Relaxed surfaces of Pd6Te (R-3m)

Miller indices refer to the conventional cell with roughly a = 4.5 Å, c = 19.4 Å. A slab's termination, or an adsorbate's site, needn't be the most stable one. Unless it was free, the lattice is the bulk crystal's, which may come from another functional.

A (0001) slab (12 Pd and 2 Te atoms), relaxed in r2SCAN with the first 6 atoms held:
14
Lattice="4.4868 0 0 -2.2434 3.8857 0 0 0 26.172" pbc="T T F"
Pd 0 2.59 10.837
Pd 2.243 1.295 11.621
Pd 0 0 12.648
Te 0 2.59 13.524
Pd 2.243 1.295 14.399
Pd 0 0 15.427
Te 0 0 7.365
Pd 0 2.59 8.018
Pd 2.243 1.295 8.919
Pd 0 0 9.933
Pd 0 2.59 16.116
Pd 2.243 1.295 17.283
Pd 0 0 18.041
Pd 0 2.59 18.685
